Relaxed structures from a DFT study of these cases:
- Mo(CO)6 adsorbed on a full inhibitor layer of ethanol (bound by EtOH + OH* → C2H5O* + H2O; 5.4 per nm²), less one molecule per cell, on amorphous Al2O3 with 7.2 OH per nm²
- the reaction [C2H5O]* + Mo(CO)6 → [C2H5O]Mo(CO)5* + CO at a full inhibitor layer of ethanol (bound by EtOH + OH* → C2H5O* + H2O; 5.4 per nm²), less one molecule per cell, on amorphous Al2O3 with 7.2 OH per nm²
- the reaction Mo(CO)6 → Mo(CO)5* + CO at a full inhibitor layer of ethanol (bound by EtOH + OH* → C2H5O* + H2O; 5.4 per nm²), less one molecule per cell, on amorphous Al2O3 with 7.2 OH per nm²
- the reaction Mo(CO)6 → Mo(CO)5* + CO at a full inhibitor layer of ethanol (bound by EtOH + OH* → C2H5O* + H2O; 5.4 per nm²) on amorphous Al2O3 with 7.2 OH per nm²
- the reaction [C2H5O]* + Mo(CO)6 → [C2H5O]Mo(CO)5* + CO at a full inhibitor layer of ethanol (bound by EtOH + OH* → C2H5O* + H2O; 5.4 per nm²) on amorphous Al2O3 with 7.2 OH per nm²
- Mo(CO)6 adsorbed on a full inhibitor layer of ethanol (bound by EtOH + OH* → C2H5O* + H2O; 5.4 per nm²) on amorphous Al2O3 with 7.2 OH per nm²

They can include metastable forms and reference structures, such as a clean host or a free molecule. Learned potentials proposed many of the starting structures, and made any amorphous part.

A slab (Al36C10H34O61), relaxed in r2SCAN+rVV10 with the first 52 atoms held:
141
Lattice="10.3634 0 0 -0.0736 10.699 0 0 0 27.5" pbc="T T F"
H 0.559 4.656 6
H 9.607 0.713 6.199
H 5.632 10.403 6.731
O 0.467 5.129 6.829
O 9.748 10.666 6.761
H 9.216 6.821 7.071
O 5.081 10.394 7.52
H 5.85 3.325 7.611
H 1.074 0.032 7.696
O 8.667 6.339 7.703
O 9.895 2.857 7.856
O 7.309 9.059 7.923
O 7.394 1.112 8.008
O 5.21 2.731 8.013
O 2.407 3.369 8.13
Al 9.449 4.684 8.081
Al 1.776 5.05 8.104
O 2.843 6.349 8.106
Al 8.641 10.293 8.097
O 1.708 0.529 8.281
Al 1.059 2.227 8.485
Al 5.694 1.061 8.626
O 7.882 4.029 8.639
O 9.609 8.793 8.656
Al 8.473 2.212 8.85
Al 5.698 9.097 8.78
Al 8.071 7.672 8.858
O 3.776 9.044 9.201
Al 3.864 3.176 9.336
O 0.419 4.942 9.326
O 9.387 0.712 9.424
Al 3.141 7.388 9.432
O 4.031 1.361 9.509
O 6.329 7.542 9.528
Al 2.936 10.63 9.5
O 5.972 10.427 9.972
Al 6.879 4.149 10.114
O 0.801 2.328 10.245
O 5.134 4.168 10.174
Al 10.305 8.272 10.16
O 1.593 7.613 10.329
O 9.011 7.104 10.36
O 7.605 2.534 10.503
O 2.728 4.054 10.619
Al 0.226 0.58 10.739
O 4.096 6.629 10.674
Al 0.954 4.024 10.781
O 1.936 10.629 10.955
O 7.274 5.504 11.122
Al 5.875 6.843 11.183
O 9.971 9.604 11.252
Al 4.009 4.947 11.604
Al 5.876 10.121 11.637
Al 8.896 5.927 11.704
O 10.083 4.571 11.961
Al 8.004 1.818 12.095
Al 2.004 7.27 12.084
O 9.718 1.298 12.202
O 6.362 8.455 12.193
O 4.381 10.57 12.483
O 6.87 0.548 12.59
O 2.492 5.638 12.601
O 5.23 5.978 12.625
O 0.302 7.437 12.682
Al 2.553 10.419 12.684
O 4.505 3.586 12.757
Al 10.119 9.146 12.903
O 2.753 8.544 13.053
O 7.59 3.119 13.172
O 2.289 1.479 13.297
O 8.644 5.942 13.513
O 0.905 10.257 13.527
Al 0.369 1.246 13.722
Al 3.523 2.558 13.76
Al 6.005 3.367 13.795
Al 9.725 4.366 13.849
Al 7.082 8.527 13.865
O 8.83 8.617 13.941
Al 5.384 0.252 14.016
O 0.134 2.881 14.34
Al 2.276 5.406 14.337
Al 5.131 6.181 14.327
O 5.064 1.926 14.481
Al 9.962 7.059 14.462
O 0.581 5.533 14.595
O 6.501 7.166 14.797
O 6.619 9.99 14.797
O 2.897 3.814 14.905
O 6.023 4.746 14.928
O 3.493 6.618 14.897
Al 2.842 8.391 14.921
O 3.889 10.033 14.869
O 9.447 0.804 14.982
Al 7.649 5.652 15.091
O 0.986 8.078 15.183
O 8.625 4.187 15.357
Al 9.213 2.518 15.717
Al 8.017 10.669 15.697
H 3.887 10.098 15.844
O 8.851 6.788 15.943
H 0.782 8.501 16.027
C 2.613 3.29 16.25
O 7.572 1.621 16.258
H 3.034 2.279 16.283
H 8.528 7.643 16.302
H 1.534 3.205 16.362
O 3.026 8.735 16.666
O 8.431 9.424 16.84
H 5.005 0.955 16.952
H 6.34 3.033 17.075
H 4.325 4.254 17.133
O 10.009 2.555 17.271
C 3.25 4.165 17.295
H 2.812 5.164 17.289
H -0.006 10.089 17.269
C 6.794 2.08 17.364
H 0.364 4.452 17.7
H 1.88 7.331 17.671
C 9.527 9.536 17.738
C 5.731 1.078 17.757
C 2.808 7.924 17.783
H 3.627 7.197 17.893
H 6.172 0.105 17.987
H 9.885 8.521 17.966
C 10.049 3.683 18.107
H 7.471 2.27 18.204
H 9.065 4.175 18.165
H 3.073 3.733 18.282
H 5.194 1.424 18.643
H 8.929 0.574 18.804
H 1.905 9.497 18.947
C 2.715 8.771 19.038
C 9.129 10.239 19.02
H 3.647 9.321 19.185
H 1.1 2.772 19.453
C 0.139 3.289 19.5
H 8.286 9.727 19.486
H 9.962 10.257 19.727
H 2.533 8.153 19.92
H 9.784 2.606 19.959
H 0.243 4.165 20.144

A slab (Al36C10H34O61), relaxed in r2SCAN+rVV10 with the first 52 atoms held:
141
Lattice="10.3634 0 0 -0.0736 10.699 0 0 0 27.5" pbc="T T F"
H 0.559 4.656 6
H 9.607 0.713 6.199
H 5.632 10.403 6.731
O 0.467 5.129 6.829
O 9.748 10.666 6.761
H 9.216 6.821 7.071
O 5.081 10.394 7.52
H 5.85 3.325 7.611
H 1.074 0.032 7.696
O 8.667 6.339 7.703
O 9.895 2.857 7.856
O 7.309 9.059 7.923
O 7.394 1.112 8.008
O 5.21 2.731 8.013
O 2.407 3.369 8.13
Al 9.449 4.684 8.081
Al 1.776 5.05 8.104
O 2.843 6.349 8.106
Al 8.641 10.293 8.097
O 1.708 0.529 8.281
Al 1.059 2.227 8.485
Al 5.694 1.061 8.626
O 7.882 4.029 8.639
O 9.609 8.793 8.656
Al 8.473 2.212 8.85
Al 5.698 9.097 8.78
Al 8.071 7.672 8.858
O 3.776 9.044 9.201
Al 3.864 3.176 9.336
O 0.419 4.942 9.326
O 9.387 0.712 9.424
Al 3.141 7.388 9.432
O 4.031 1.361 9.509
O 6.329 7.542 9.528
Al 2.936 10.63 9.5
O 5.972 10.427 9.972
Al 6.879 4.149 10.114
O 0.801 2.328 10.245
O 5.134 4.168 10.174
Al 10.305 8.272 10.16
O 1.593 7.613 10.329
O 9.011 7.104 10.36
O 7.605 2.534 10.503
O 2.728 4.054 10.619
Al 0.226 0.58 10.739
O 4.096 6.629 10.674
Al 0.954 4.024 10.781
O 1.936 10.629 10.955
O 7.274 5.504 11.122
Al 5.875 6.843 11.183
O 9.971 9.604 11.252
Al 4.009 4.947 11.604
Al 5.88 10.114 11.639
Al 8.895 5.926 11.696
O 10.084 4.571 11.958
Al 8 1.818 12.095
Al 2.004 7.28 12.08
O 9.716 1.3 12.206
O 6.375 8.455 12.209
O 4.384 10.561 12.489
O 6.873 0.543 12.592
O 2.487 5.645 12.582
O 5.233 5.973 12.62
O 0.303 7.444 12.675
Al 2.553 10.424 12.685
O 4.468 3.594 12.788
Al 10.118 9.152 12.906
O 2.75 8.548 13.057
O 7.575 3.125 13.158
O 2.29 1.481 13.299
O 8.647 5.95 13.497
O 0.901 10.265 13.531
Al 0.366 1.254 13.726
Al 3.51 2.554 13.813
Al 5.993 3.359 13.789
Al 9.738 4.373 13.839
Al 7.098 8.534 13.895
Al 5.392 0.245 14.019
O 8.847 8.604 13.966
O 0.148 2.893 14.345
Al 2.287 5.408 14.312
Al 5.137 6.179 14.321
Al 9.963 7.071 14.444
O 5.071 1.917 14.48
O 0.593 5.543 14.585
O 6.521 7.149 14.789
O 6.632 10 14.814
O 2.887 3.829 14.941
O 6.017 4.738 14.92
O 3.5 6.61 14.882
Al 2.848 8.383 14.925
O 3.895 10.021 14.883
O 9.455 0.826 15.005
Al 7.637 5.64 15.054
O 0.987 8.079 15.184
O 8.628 4.19 15.336
Al 8.083 0.015 15.738
Al 9.211 2.536 15.724
O 8.883 6.717 15.939
H 3.902 10.092 15.856
H 0.752 8.552 15.994
H 2.088 1.459 16.078
O 7.551 1.683 16.226
C 2.512 3.558 16.339
H 1.465 3.827 16.446
H 3.755 1.816 16.61
H 9.37 6.181 16.576
C 2.71 2.11 16.698
O 3.05 8.663 16.674
H 5.994 2.841 16.895
H 3.138 4.21 16.954
O 8.401 9.636 17.001
H 5.392 0.395 17.228
H 0.052 10.101 17.219
C 6.707 2.115 17.298
O 9.979 2.677 17.294
H -0.002 4.701 17.545
H 1.888 7.193 17.563
H 2.383 1.952 17.725
H 3.634 6.984 17.717
C 2.837 7.744 17.709
C 9.584 9.596 17.748
H 9.875 8.542 17.892
C 5.993 0.953 17.952
H 7.332 2.627 18.036
C 9.925 3.831 18.08
H 8.885 4.123 18.307
H 6.703 0.254 18.394
H 5.32 1.315 18.732
H 9.243 0.618 18.965
C 2.802 8.457 19.047
H 2.012 9.211 19.051
C 9.408 10.26 19.103
H 1.378 3.457 19.187
H 3.753 8.962 19.226
C 0.321 3.647 19.382
H 8.599 9.777 19.655
H -0.042 10.193 19.699
H 10.285 2.796 19.936
H 2.619 7.756 19.865
H 0.244 4.541 20.006

A slab (Al36C16H34MoO67), relaxed in r2SCAN+rVV10 with the first 52 atoms held:
154
Lattice="10.3634 0 0 -0.0736 10.699 0 0 0 32.5" pbc="T T F"
H 0.559 4.656 6
H 9.607 0.713 6.199
H 5.632 10.403 6.731
O 0.467 5.129 6.829
O 9.748 10.666 6.761
H 9.216 6.821 7.071
O 5.081 10.394 7.52
H 5.85 3.325 7.611
H 1.074 0.032 7.696
O 8.667 6.339 7.703
O 9.895 2.857 7.856
O 7.309 9.059 7.923
O 7.394 1.112 8.008
O 5.21 2.731 8.013
O 2.407 3.369 8.13
Al 9.449 4.684 8.081
Al 1.776 5.05 8.104
O 2.843 6.349 8.106
Al 8.641 10.293 8.097
O 1.708 0.529 8.281
Al 1.059 2.227 8.485
Al 5.694 1.061 8.626
O 7.882 4.029 8.639
O 9.609 8.793 8.656
Al 8.473 2.212 8.85
Al 5.698 9.097 8.78
Al 8.071 7.672 8.858
O 3.776 9.044 9.201
Al 3.864 3.176 9.336
O 0.419 4.942 9.326
O 9.387 0.712 9.424
Al 3.141 7.388 9.432
O 4.031 1.361 9.509
O 6.329 7.542 9.528
Al 2.936 10.63 9.5
O 5.972 10.427 9.972
Al 6.879 4.149 10.114
O 0.801 2.328 10.245
O 5.134 4.168 10.174
Al 10.305 8.272 10.16
O 1.593 7.613 10.329
O 9.011 7.104 10.36
O 7.605 2.534 10.503
O 2.728 4.054 10.619
Al 0.226 0.58 10.739
O 4.096 6.629 10.674
Al 0.954 4.024 10.781
O 1.936 10.629 10.955
O 7.274 5.504 11.122
Al 5.875 6.843 11.183
O 9.971 9.604 11.252
Al 4.009 4.947 11.604
Al 8.891 5.93 11.693
Al 5.902 10.104 11.652
O 10.068 4.574 11.938
Al 8.019 1.823 12.094
Al 2.046 7.287 12.073
O 9.724 1.297 12.193
O 6.391 8.427 12.255
O 4.397 10.546 12.508
O 6.886 0.551 12.598
O 2.493 5.642 12.599
O 5.236 5.965 12.62
O 0.356 7.493 12.647
O 4.487 3.538 12.709
Al 2.556 10.422 12.673
Al 10.125 9.183 12.914
O 2.78 8.556 13.061
O 7.611 3.139 13.174
O 2.279 1.494 13.28
O 8.708 6.034 13.484
O 0.915 10.286 13.53
Al 0.376 1.293 13.71
Al 5.984 3.308 13.717
Al 3.526 2.538 13.768
Al 9.613 4.437 13.838
Al 7.136 8.412 13.949
Al 5.423 0.193 14.04
O 8.888 8.582 14.015
O 0.057 2.946 14.289
Al 2.259 5.39 14.331
Al 5.12 6.15 14.314
Al 10.02 7.061 14.314
O 5.075 1.879 14.446
O 0.566 5.543 14.604
O 6.692 9.938 14.813
O 2.885 3.804 14.904
O 5.81 4.609 14.907
O 3.492 6.596 14.888
O 6.562 7.022 14.905
Al 2.852 8.369 14.932
O 3.995 9.929 14.938
O 9.462 0.842 14.955
O 0.991 8.075 15.136
O 8.571 4.264 15.394
Al 7.256 5.385 15.62
Al 8.122 0.024 15.713
Al 9.212 2.558 15.674
H 4.057 9.928 15.914
H 0.767 8.523 15.962
H 3.31 1.437 16.097
O 7.573 1.7 16.19
C 3.092 3.574 16.34
O 9.17 6.906 16.337
H 4.138 3.815 16.535
H 1.685 1.968 16.652
C 2.759 2.151 16.712
O 2.964 8.641 16.692
H 6.065 2.921 16.832
H 2.46 4.283 16.88
O 8.559 9.72 17.003
O 10.054 2.646 17.193
H 0.445 4.578 17.186
H 0.15 10.416 17.17
C 6.789 2.225 17.267
O 6.754 5.489 17.322
H 5.364 0.615 17.395
C 8.848 6.933 17.47
H 1.873 7.086 17.527
H 6.036 4.923 17.62
O 5.767 8.902 17.581
H 3.068 1.964 17.743
H 3.625 6.984 17.728
C 2.78 7.697 17.709
C 9.726 9.933 17.772
H 7.458 2.789 17.928
C 10.295 3.86 17.85
C 6.072 1.146 18.034
H 9.344 4.351 18.101
C 6.529 8.23 18.106
H 10.114 8.95 18.086
H 6.779 0.426 18.442
H 9.268 1.092 18.705
H 5.511 1.579 18.864
H 1.708 3.223 18.905
C 9.524 0.076 19.002
Mo 7.593 6.749 19.017
C 0.734 3.662 19.12
C 2.662 8.376 19.06
H 1.822 9.073 19.064
C 4.717 4.173 19.238
H 3.57 8.941 19.278
H 0.046 0.125 19.642
H 0.892 4.617 19.63
H 8.638 10.341 19.585
H 0.215 2.991 19.804
H 2.51 7.646 19.857
C 8.248 5.099 20.054
O 4.162 3.856 20.162
C 5.968 6.734 20.262
C 8.553 7.827 20.367
O 8.472 4.21 20.74
O 5.076 6.843 20.972
O 9.144 8.387 21.181

A slab (Al36C15H34MoO66), relaxed in r2SCAN+rVV10 with the first 52 atoms held:
152
Lattice="10.3634 0 0 -0.0736 10.699 0 0 0 32.5" pbc="T T F"
H 0.559 4.656 6
H 9.607 0.713 6.199
H 5.632 10.403 6.731
O 0.467 5.129 6.829
O 9.748 10.666 6.761
H 9.216 6.821 7.071
O 5.081 10.394 7.52
H 5.85 3.325 7.611
H 1.074 0.032 7.696
O 8.667 6.339 7.703
O 9.895 2.857 7.856
O 7.309 9.059 7.923
O 7.394 1.112 8.008
O 5.21 2.731 8.013
O 2.407 3.369 8.13
Al 9.449 4.684 8.081
Al 1.776 5.05 8.104
O 2.843 6.349 8.106
Al 8.641 10.293 8.097
O 1.708 0.529 8.281
Al 1.059 2.227 8.485
Al 5.694 1.061 8.626
O 7.882 4.029 8.639
O 9.609 8.793 8.656
Al 8.473 2.212 8.85
Al 5.698 9.097 8.78
Al 8.071 7.672 8.858
O 3.776 9.044 9.201
Al 3.864 3.176 9.336
O 0.419 4.942 9.326
O 9.387 0.712 9.424
Al 3.141 7.388 9.432
O 4.031 1.361 9.509
O 6.329 7.542 9.528
Al 2.936 10.63 9.5
O 5.972 10.427 9.972
Al 6.879 4.149 10.114
O 0.801 2.328 10.245
O 5.134 4.168 10.174
Al 10.305 8.272 10.16
O 1.593 7.613 10.329
O 9.011 7.104 10.36
O 7.605 2.534 10.503
O 2.728 4.054 10.619
Al 0.226 0.58 10.739
O 4.096 6.629 10.674
Al 0.954 4.024 10.781
O 1.936 10.629 10.955
O 7.274 5.504 11.122
Al 5.875 6.843 11.183
O 9.971 9.604 11.252
Al 4.009 4.947 11.604
Al 5.9 10.103 11.647
Al 8.884 5.945 11.723
O 10.075 4.593 11.954
Al 8.025 1.81 12.086
Al 2.031 7.274 12.073
O 9.735 1.3 12.192
O 6.396 8.435 12.243
O 4.403 10.539 12.51
O 6.895 0.537 12.591
O 2.491 5.635 12.602
O 5.228 5.973 12.613
O 0.324 7.461 12.644
O 4.481 3.533 12.705
Al 2.564 10.416 12.67
Al 10.128 9.171 12.91
O 2.767 8.549 13.051
O 7.614 3.123 13.15
O 2.307 1.476 13.296
O 0.918 10.276 13.522
O 8.677 5.997 13.559
Al 0.4 1.281 13.703
Al 5.994 3.305 13.69
Al 3.535 2.542 13.789
Al 9.695 4.409 13.838
Al 7.131 8.461 13.934
Al 5.43 0.201 14.04
O 8.884 8.581 14
O 0.155 2.931 14.292
Al 2.284 5.393 14.339
Al 5.137 6.158 14.31
O 5.093 1.885 14.447
Al 10.017 7.065 14.351
O 0.59 5.552 14.606
O 5.898 4.636 14.831
O 6.711 9.974 14.824
O 9.466 0.858 14.941
O 2.933 3.823 14.93
O 3.51 6.604 14.882
O 6.555 7.075 14.871
Al 2.858 8.369 14.924
O 4.005 9.922 14.935
O 0.996 8.082 15.122
O 8.644 4.207 15.351
Al 7.41 5.445 15.394
Al 8.144 0.04 15.737
Al 9.28 2.55 15.69
H 4.071 9.924 15.91
H 0.802 8.509 15.968
H 3.463 1.515 16.203
O 7.624 1.699 16.266
O 9.12 6.948 16.264
C 3.18 3.648 16.373
H 4.221 3.93 16.541
H 1.823 2.012 16.74
O 2.934 8.627 16.689
C 2.89 2.231 16.796
H 2.537 4.356 16.901
H 0.26 10.42 16.87
H 6.154 2.923 16.978
O 8.661 9.743 17.005
O 6.936 5.434 17.137
O 10.098 2.675 17.22
H 0.49 4.606 17.175
C 6.913 2.239 17.378
C 8.719 7.149 17.367
O 5.63 9.071 17.373
H 6.954 4.529 17.457
H 1.906 7.012 17.488
H 3.663 6.925 17.6
C 9.949 9.907 17.573
H 5.455 0.686 17.691
C 2.812 7.626 17.662
H 3.206 2.094 17.832
H 0.011 8.907 17.766
C -0.025 3.905 17.854
C 6.254 8.242 17.856
H 7.639 2.799 17.986
H 9.388 4.407 18.098
C 6.24 1.202 18.241
H 6.959 0.466 18.604
H 9.571 0.965 18.716
Mo 7.376 6.851 18.803
H 1.734 3.25 18.932
C 9.914 10.671 18.881
H 5.781 1.691 19.104
C 0.775 3.73 19.129
C 2.748 8.221 19.054
H 1.899 8.901 19.141
H 0.638 0.107 19.266
H 3.656 8.788 19.27
H 0.968 4.697 19.599
C 5.67 6.048 19.601
H 9.328 10.141 19.628
H 0.234 3.107 19.843
H 2.64 7.438 19.808
O 4.717 5.51 19.936
C 8.445 5.639 20.082
C 7.647 8.21 20.223
O 8.969 5.083 20.933
O 7.735 8.981 21.072

A slab (Al36C10H34O61), relaxed in r2SCAN+rVV10 with the first 52 atoms held:
141
Lattice="10.3634 0 0 -0.0736 10.699 0 0 0 27.5" pbc="T T F"
H 0.559 4.656 6
H 9.607 0.713 6.199
H 5.632 10.403 6.731
O 0.467 5.129 6.829
O 9.748 10.666 6.761
H 9.216 6.821 7.071
O 5.081 10.394 7.52
H 5.85 3.325 7.611
H 1.074 0.032 7.696
O 8.667 6.339 7.703
O 9.895 2.857 7.856
O 7.309 9.059 7.923
O 7.394 1.112 8.008
O 5.21 2.731 8.013
O 2.407 3.369 8.13
Al 9.449 4.684 8.081
Al 1.776 5.05 8.104
O 2.843 6.349 8.106
Al 8.641 10.293 8.097
O 1.708 0.529 8.281
Al 1.059 2.227 8.485
Al 5.694 1.061 8.626
O 7.882 4.029 8.639
O 9.609 8.793 8.656
Al 8.473 2.212 8.85
Al 5.698 9.097 8.78
Al 8.071 7.672 8.858
O 3.776 9.044 9.201
Al 3.864 3.176 9.336
O 0.419 4.942 9.326
O 9.387 0.712 9.424
Al 3.141 7.388 9.432
O 4.031 1.361 9.509
O 6.329 7.542 9.528
Al 2.936 10.63 9.5
O 5.972 10.427 9.972
Al 6.879 4.149 10.114
O 0.801 2.328 10.245
O 5.134 4.168 10.174
Al 10.305 8.272 10.16
O 1.593 7.613 10.329
O 9.011 7.104 10.36
O 7.605 2.534 10.503
O 2.728 4.054 10.619
Al 0.226 0.58 10.739
O 4.096 6.629 10.674
Al 0.954 4.024 10.781
O 1.936 10.629 10.955
O 7.274 5.504 11.122
Al 5.875 6.843 11.183
O 9.971 9.604 11.252
Al 4.009 4.947 11.604
Al 5.877 10.12 11.637
Al 8.893 5.924 11.706
O 10.082 4.569 11.963
Al 8.005 1.819 12.095
Al 2 7.275 12.084
O 9.718 1.297 12.205
O 6.367 8.454 12.191
O 4.381 10.56 12.489
O 6.867 0.553 12.588
O 2.483 5.64 12.588
O 5.235 5.973 12.619
O 0.303 7.452 12.696
Al 2.55 10.416 12.689
O 4.506 3.587 12.758
Al 10.109 9.158 12.907
O 2.754 8.543 13.055
O 7.593 3.119 13.172
O 2.291 1.477 13.299
O 8.646 5.948 13.515
O 0.903 10.257 13.531
Al 0.368 1.247 13.729
Al 3.521 2.561 13.759
Al 6.009 3.364 13.796
Al 9.724 4.361 13.854
Al 7.081 8.523 13.866
Al 5.383 0.256 14.016
O 8.829 8.633 13.963
Al 2.273 5.407 14.324
Al 5.14 6.169 14.32
O 0.14 2.88 14.356
O 5.06 1.927 14.484
Al 9.974 7.067 14.467
O 0.579 5.529 14.594
O 6.502 7.164 14.797
O 6.612 9.988 14.787
O 2.885 3.817 14.89
O 6.032 4.742 14.927
O 3.506 6.601 14.871
Al 2.844 8.366 14.92
O 3.861 10.038 14.876
O 9.444 0.812 14.989
Al 7.655 5.655 15.094
O 1.009 8.065 15.205
O 8.624 4.185 15.359
Al 9.223 2.522 15.744
Al 8.023 10.655 15.696
H 3.78 10.187 15.832
O 8.861 6.789 15.945
H 2.71 2.232 16.216
C 2.577 3.32 16.24
H 0.933 8.176 16.165
O 7.581 1.595 16.301
H 8.564 7.637 16.342
H 1.524 3.502 16.442
O 2.983 8.557 16.696
H 4.942 1.103 16.897
O 8.357 9.436 16.887
H 4.542 3.813 16.957
H 5.018 8.661 17.108
C 3.5 3.962 17.24
O 10.011 2.63 17.301
H 6.493 2.98 17.341
H 3.309 5.035 17.315
H 0.279 5.272 17.426
H 4.267 7.098 17.398
C 6.838 1.95 17.469
C 4.091 8.184 17.473
C 5.671 1.019 17.706
H 0.647 9.473 17.689
H 5.933 10.68 17.781
H 8.62 3.978 18.061
H 3.333 3.521 18.225
H 10.162 7.993 18.214
C 8.917 9.758 18.156
H 9.131 0.146 18.251
H 7.512 1.931 18.331
C 9.622 3.571 18.273
C 0.215 4.747 18.383
C 10.251 9.073 18.366
H 5.171 1.278 18.641
H 1.21 4.417 18.682
C 3.862 8.552 18.926
H 8.208 9.447 18.935
H 3.699 9.628 19.025
H 10.217 5.456 19.135
H 9.555 3.068 19.25
H 2.975 8.041 19.307
H 0.248 9.238 19.385
H 4.72 8.271 19.542

A slab (Al36C16H34MoO67), relaxed in r2SCAN+rVV10 with the first 52 atoms held:
154
Lattice="10.3634 0 0 -0.0736 10.699 0 0 0 32.5" pbc="T T F"
H 0.559 4.656 6
H 9.607 0.713 6.199
H 5.632 10.403 6.731
O 0.467 5.129 6.829
O 9.748 10.666 6.761
H 9.216 6.821 7.071
O 5.081 10.394 7.52
H 5.85 3.325 7.611
H 1.074 0.032 7.696
O 8.667 6.339 7.703
O 9.895 2.857 7.856
O 7.309 9.059 7.923
O 7.394 1.112 8.008
O 5.21 2.731 8.013
O 2.407 3.369 8.13
Al 9.449 4.684 8.081
Al 1.776 5.05 8.104
O 2.843 6.349 8.106
Al 8.641 10.293 8.097
O 1.708 0.529 8.281
Al 1.059 2.227 8.485
Al 5.694 1.061 8.626
O 7.882 4.029 8.639
O 9.609 8.793 8.656
Al 8.473 2.212 8.85
Al 5.698 9.097 8.78
Al 8.071 7.672 8.858
O 3.776 9.044 9.201
Al 3.864 3.176 9.336
O 0.419 4.942 9.326
O 9.387 0.712 9.424
Al 3.141 7.388 9.432
O 4.031 1.361 9.509
O 6.329 7.542 9.528
Al 2.936 10.63 9.5
O 5.972 10.427 9.972
Al 6.879 4.149 10.114
O 0.801 2.328 10.245
O 5.134 4.168 10.174
Al 10.305 8.272 10.16
O 1.593 7.613 10.329
O 9.011 7.104 10.36
O 7.605 2.534 10.503
O 2.728 4.054 10.619
Al 0.226 0.58 10.739
O 4.096 6.629 10.674
Al 0.954 4.024 10.781
O 1.936 10.629 10.955
O 7.274 5.504 11.122
Al 5.875 6.843 11.183
O 9.971 9.604 11.252
Al 4.009 4.947 11.604
Al 5.876 10.122 11.637
Al 8.898 5.916 11.708
O 10.075 4.544 11.965
Al 8.011 1.818 12.091
Al 1.995 7.275 12.079
O 9.723 1.29 12.232
O 6.36 8.457 12.202
O 4.372 10.56 12.482
O 6.863 0.566 12.571
O 2.474 5.638 12.571
O 5.237 5.963 12.613
O 4.512 3.571 12.727
O 0.288 7.435 12.682
Al 2.541 10.413 12.693
Al 10.1 9.145 12.906
O 2.742 8.546 13.049
O 7.619 3.126 13.176
O 2.282 1.473 13.319
O 8.639 5.913 13.519
O 0.893 10.244 13.538
Al 3.518 2.567 13.746
Al 0.36 1.22 13.771
Al 6.013 3.367 13.761
Al 9.699 4.315 13.86
Al 7.071 8.539 13.884
Al 5.349 0.256 14.011
O 8.82 8.625 13.96
Al 2.266 5.422 14.307
Al 5.142 6.174 14.31
O 0.127 2.846 14.418
O 5.063 1.934 14.46
Al 9.97 7.042 14.455
O 0.568 5.496 14.572
O 3.506 6.61 14.831
O 6.501 7.164 14.8
O 6.593 10.026 14.777
O 2.925 3.855 14.867
O 6.039 4.739 14.901
Al 2.832 8.365 14.92
O 3.833 10.049 14.882
O 9.474 0.765 15.103
Al 7.657 5.642 15.095
O 0.998 8.039 15.19
O 8.622 4.151 15.401
Al 9.246 2.493 15.819
H 3.753 10.253 15.828
Al 7.987 10.647 15.755
O 8.866 6.77 15.927
H 0.921 8.133 16.154
H 3.235 2.433 16.308
C 2.787 3.425 16.264
H 8.566 7.624 16.315
O 7.629 1.594 16.401
H 1.723 3.339 16.486
O 2.959 8.474 16.685
H 5.611 1.645 16.802
H 6.437 3.194 16.836
H 4.559 4.454 16.914
O 8.174 9.318 16.862
H 0.36 5.28 17.02
C 6.52 2.146 17.134
H 4.514 7.181 17.109
C 3.51 4.363 17.196
H 3.059 5.358 17.202
O 10.059 2.648 17.439
H 4.869 8.884 17.364
C 4.071 8.129 17.461
O 3.648 0.57 17.697
H 8.66 4.153 17.799
C 2.583 0.869 18.041
H 6.824 7.233 17.972
O 0.329 8.856 18.012
C 0.248 4.973 18.06
H 6.583 9.693 18.143
C 9.636 3.825 18.171
H 3.456 3.969 18.212
C 7.585 9.244 18.151
C 0.332 9.99 18.199
H 1.219 4.711 18.474
C 6.656 2.029 18.632
H 10.234 5.831 18.621
H 8.466 7.34 18.64
C 7.482 7.811 18.627
Mo 0.808 1.159 18.924
C 3.682 7.982 18.918
H 8.187 9.821 18.865
H 6.705 0.991 18.955
H 7.537 2.55 18.999
H 2.888 7.238 19.023
H 5.778 2.48 19.102
H 9.503 3.544 19.22
H 3.309 8.926 19.314
H 4.534 7.669 19.525
H 7.069 7.779 19.637
C 1.619 2.719 19.97
C 9.526 1.107 20.182
C 1.612 0.12 20.361
O 2.185 3.443 20.656
O 8.753 0.957 21.012
O 2.008 10.221 21.227
O 4.612 6.597 24.37
C 5.313 5.859 24.849
